Relaxed point defects in ZnInON (Pca21)

Each is one defect in a periodic cell, named by the atoms that it adds and removes. Nearby atoms may have rearranged, and its site needn't be the most stable one. Unless it was free, the lattice is the bulk crystal's, which may come from another functional.

O in place of one In atom (In15N16O17Zn16, charge +3, atomic moments summing to 1.5 μB), loosely relaxed in r2SCAN:
64
Lattice="-5.8745 -6.8179 5.4634 5.8745 -6.8179 5.4634 -5.8745 6.8179 5.4634" pbc="T T T"
O -0.569 -0.784 0.67
Zn -0.441 -0.788 2.703
N 0.391 -2.467 3.313
O -2.354 -0.677 3.367
N -2.51 2.486 3.382
O -4.807 -2.711 5.22
Zn -2.456 -0.717 5.342
Zn -5.324 -6.12 5.421
Zn 0.509 -5.965 5.446
In -2.4 -4.478 5.403
In 0.452 -2.474 5.443
In 3.346 -4.256 5.476
Zn -5.372 0.802 5.452
In -2.437 2.523 5.516
In -5.393 4.306 5.457
N -3.561 -2.471 5.764
N -6.333 2.446 6.013
O 2.388 -6.057 6.126
N -6.402 -4.658 6.103
N -0.428 -4.331 6.08
O -0.639 -0.76 6.132
O -0.533 -7.57 6.196
O -3.473 -6.109 6.169
O -6.533 -0.518 6.219
O -3.487 0.745 6.152
Zn -0.666 -7.339 8.125
Zn 2.456 -5.931 8.148
In -3.525 -2.496 8.089
Zn -6.376 -0.806 8.131
In -3.429 -9.316 8.202
In 2.697 -9.295 8.151
Zn -3.486 -5.971 8.216
In -6.362 -4.286 8.194
In -0.476 -4.242 8.207
Zn -0.531 -0.843 8.166
Zn -3.421 0.843 8.202
In -6.311 2.477 8.15
N -2.558 -4.299 8.702
N -5.502 -2.437 8.791
N 0.422 -2.432 8.805
O -2.447 -0.802 8.798
N -8.381 2.422 8.772
N -2.513 2.492 8.819
O -2.405 -7.566 8.911
O 0.555 -6.06 8.869
O -5.351 -6.031 8.936
O -8.265 -0.725 8.903
O -5.319 0.756 8.894
N 0.873 -9.461 9.412
In -2.511 -4.306 10.861
In -5.401 -2.496 10.919
Zn -8.314 -0.872 10.906
Zn -2.459 -0.819 10.862
Zn -2.421 -7.645 10.977
Zn -5.431 -5.953 10.976
N -9.243 -2.47 11.548
N -3.367 -2.448 11.531
N -3.394 -9.244 11.558
O -3.524 -6.049 11.575
N -6.271 -4.289 11.683
Zn -3.436 -6.014 13.588
In -3.402 -9.304 13.696
In -6.342 -4.348 13.81
O -5.312 -6.105 14.332

Zn in place of one O atom (In16N16O15Zn17, charge -2), loosely relaxed in r2SCAN:
64
Lattice="-5.8745 -6.8179 5.4634 5.8745 -6.8179 5.4634 -5.8745 6.8179 5.4634" pbc="T T T"
Zn -0.815 -1.04 2.44
N 0.413 -2.367 3.253
N -2.39 2.405 3.304
O -2.472 -0.803 3.425
Zn -5.348 -5.99 5.445
Zn 0.486 -5.961 5.449
Zn -5.396 0.834 5.442
In -2.397 2.455 5.434
In 3.36 -4.325 5.507
In -2.409 -4.218 5.464
In -5.465 -2.51 5.514
In 0.493 -2.313 5.473
Zn -2.487 -0.845 5.485
In -5.314 4.256 5.462
O -3.403 -6.055 6.024
N -6.333 -4.384 5.975
N -0.348 -4.258 6.005
O -0.499 -7.57 6.142
N -3.424 -2.463 6.079
O -3.508 0.755 6.137
N -6.267 2.471 6.093
O 2.359 -6.09 6.181
O -6.436 -0.725 6.157
O -0.75 -0.82 6.427
Zn -3.266 -5.817 7.986
In -6.167 -4.616 8.147
In -0.372 -4.253 8.148
In 2.352 -9.378 8.199
In -3.365 -9.319 8.18
Zn -0.492 -7.621 8.174
Zn 2.443 -5.98 8.211
In -3.422 -2.505 8.204
Zn -6.332 -0.891 8.179
Zn -3.449 0.83 8.156
In -6.322 2.505 8.215
Zn -0.521 -0.893 8.381
N 0.35 -9.259 8.844
O -2.422 -7.483 8.848
N -2.401 -4.287 8.799
N -5.48 -2.577 8.763
N 0.552 -2.468 8.824
N -8.349 2.517 8.826
N -2.589 2.454 8.835
O 0.548 -6.054 8.875
O -8.197 -0.769 8.91
O -2.452 -0.736 8.922
O -5.338 0.722 8.878
Zn -4.961 -6.882 9.31
Zn -2.477 -7.59 10.934
In -2.428 -4.307 10.94
In -5.432 -2.574 10.903
Zn -8.257 -0.863 10.911
Zn -2.543 -0.847 10.902
Zn -5.365 -6.07 11.415
N -3.328 -9.268 11.533
N -9.152 -2.497 11.523
N -3.392 -2.493 11.536
O -0.581 -0.798 11.45
N -6.294 -4.374 11.663
O -3.337 -6.001 11.82
In -3.285 -9.361 13.659
Zn -3.355 -5.986 13.804
In -6.403 -4.309 13.787
O -5.306 -6.078 14.344
